Relaxed structures: Ge/Si0.3125Ge0.6875 on Si0.78125Ge0.21875(110)

Each layer is strained to the substrate's lattice, and an alloy is one quasirandom cell.

Bulk Si0.3125Ge0.6875, strained in its (110) plane (22 Ge and 10 Si atoms), relaxed in r2SCAN+rVV10:
32
Lattice="7.7499 0 0 0 10.96 0 0 0 7.951" pbc="T T T"
Ge 1.908 4.128 0.997
Ge 5.843 4.122 1.001
Ge 3.882 5.509 1
Si 7.743 5.514 0.998
Si 1.934 9.608 1.026
Ge 5.815 9.585 0.998
Si 3.851 10.937 1
Si 0.023 10.957 1.023
Si 1.934 8.253 2.948
Si 0.002 1.33 2.959
Ge 3.874 1.334 2.956
Ge 1.908 2.74 3
Ge 5.842 2.716 2.966
Ge 0.002 6.874 2.955
Ge 3.872 6.894 2.982
Si 5.816 8.249 2.999
Ge 1.93 9.557 4.94
Ge 7.721 10.954 4.938
Si 1.932 4.096 4.964
Ge 5.816 4.088 4.961
Ge 0.026 5.493 4.965
Ge 3.848 5.485 4.961
Si 5.822 9.539 4.965
Ge 3.905 10.931 4.966
Ge 1.933 2.762 6.937
Si 5.822 8.255 6.94
Ge 0.006 1.319 6.98
Ge 3.869 1.327 6.985
Ge 5.817 2.736 6.971
Ge 3.897 6.874 6.955
Ge 7.727 6.851 6.983
Ge 1.929 8.264 6.996

A superlattice of the two layers (108 Ge and 20 Si atoms), relaxed in r2SCAN:
128
Lattice="7.7499 0 0 0 10.96 0 0 0 32.142" pbc="T T T"
Ge 3.879 0.014 1.024
Ge 7.746 0.012 1.017
Ge 1.939 4.098 1.01
Ge 5.811 4.089 1.041
Ge 3.881 5.507 1.029
Ge 7.744 5.503 1.03
Ge 5.811 9.548 0.972
Ge 1.938 9.573 1.028
Ge 7.748 1.347 3.048
Ge 1.938 2.758 3.04
Ge 5.812 8.242 3.032
Ge 3.877 1.346 3.054
Ge 5.812 2.756 3.065
Ge -0.001 6.831 3.059
Ge 3.876 6.832 3.06
Ge 1.937 8.239 3.058
Ge 0.001 0.02 5.083
Ge 3.874 0.019 5.086
Ge 1.937 4.086 5.077
Ge 5.813 4.089 5.091
Ge 0 5.498 5.087
Ge 3.875 5.497 5.086
Ge 1.937 9.57 5.088
Ge 5.813 9.572 5.07
Ge 0 1.348 7.117
Ge 3.875 1.348 7.118
Ge 1.937 2.757 7.111
Ge 5.813 2.756 7.119
Ge 0 6.83 7.117
Ge 3.875 6.831 7.114
Ge 1.937 8.239 7.119
Ge 5.813 8.24 7.106
Ge 1.937 4.09 9.142
Ge 5.812 4.09 9.145
Ge 0 5.499 9.148
Ge 3.875 5.498 9.142
Ge 5.813 9.568 9.144
Ge 0 0.018 9.151
Ge 3.875 0.017 9.15
Ge 1.937 9.568 9.153
Ge -0.001 1.353 11.182
Ge 3.875 1.35 11.181
Ge 1.938 2.76 11.174
Ge 5.812 2.762 11.175
Ge 3.876 6.825 11.174
Ge 7.749 6.826 11.182
Ge 1.938 8.234 11.184
Ge 5.812 8.237 11.179
Ge 0.001 0.019 13.212
Ge 3.874 0.021 13.214
Ge 1.938 4.085 13.209
Ge 5.812 4.084 13.21
Ge 0.001 5.498 13.216
Ge 3.874 5.501 13.208
Ge 1.936 9.57 13.213
Ge 5.814 9.571 13.211
Ge 5.817 2.738 15.231
Ge 1.933 2.75 15.239
Ge 0.005 6.831 15.25
Ge 3.869 6.855 15.224
Ge 0.005 1.319 15.266
Ge 3.87 1.329 15.264
Ge 5.819 8.25 15.251
Ge 1.93 8.271 15.266
Ge 1.905 4.122 17.242
Ge 5.845 4.125 17.216
Ge 3.876 5.501 17.227
Si 7.749 5.511 17.224
Si 3.847 10.941 17.231
Si 0.027 0.003 17.263
Si 1.933 9.607 17.253
Ge 5.816 9.61 17.281
Si 0.004 1.333 19.195
Ge 3.872 1.339 19.185
Ge 1.906 2.74 19.245
Ge 5.844 2.719 19.186
Ge 0.003 6.876 19.179
Ge 3.872 6.896 19.206
Si 5.817 8.248 19.25
Si 1.934 8.254 19.174
Si 1.932 4.101 21.201
Ge 5.817 4.09 21.185
Ge 0.026 5.496 21.192
Ge 3.848 5.487 21.188
Si 5.822 9.537 21.209
Ge 1.93 9.559 21.166
Ge 3.907 10.931 21.194
Ge 7.719 10.953 21.17
Ge 0.007 1.321 23.209
Ge 3.869 1.329 23.213
Ge 5.817 2.739 23.2
Ge 1.933 2.764 23.17
Ge 3.898 6.875 23.186
Ge 7.727 6.852 23.211
Ge 1.929 8.265 23.221
Si 5.822 8.255 23.178
Ge 1.907 4.129 25.182
Ge 5.844 4.123 25.183
Ge 3.882 5.51 25.184
Si 7.744 5.515 25.176
Si 1.934 9.61 25.199
Ge 5.815 9.588 25.181
Si 3.851 10.938 25.176
Si 0.023 10.957 25.2
Si 0.002 1.325 27.134
Ge 3.873 1.333 27.13
Ge 5.844 2.712 27.147
Ge 0.003 6.879 27.129
Si 1.933 8.259 27.119
Ge 1.906 2.737 27.184
Ge 3.872 6.901 27.164
Si 5.817 8.251 27.177
Si 1.931 4.101 29.142
Ge 5.818 4.095 29.138
Ge 0.025 5.494 29.136
Ge 3.849 5.482 29.139
Si 5.821 9.537 29.14
Ge 1.93 9.558 29.113
Ge 3.907 10.928 29.139
Ge 7.719 10.953 29.113
Ge 0.001 1.349 31.132
Ge 3.874 1.347 31.138
Ge 1.937 2.77 31.115
Ge 3.903 6.852 31.147
Ge 1.936 8.233 31.146
Si 5.815 8.244 31.106
Ge 5.812 2.757 31.158
Ge 7.722 6.852 31.151
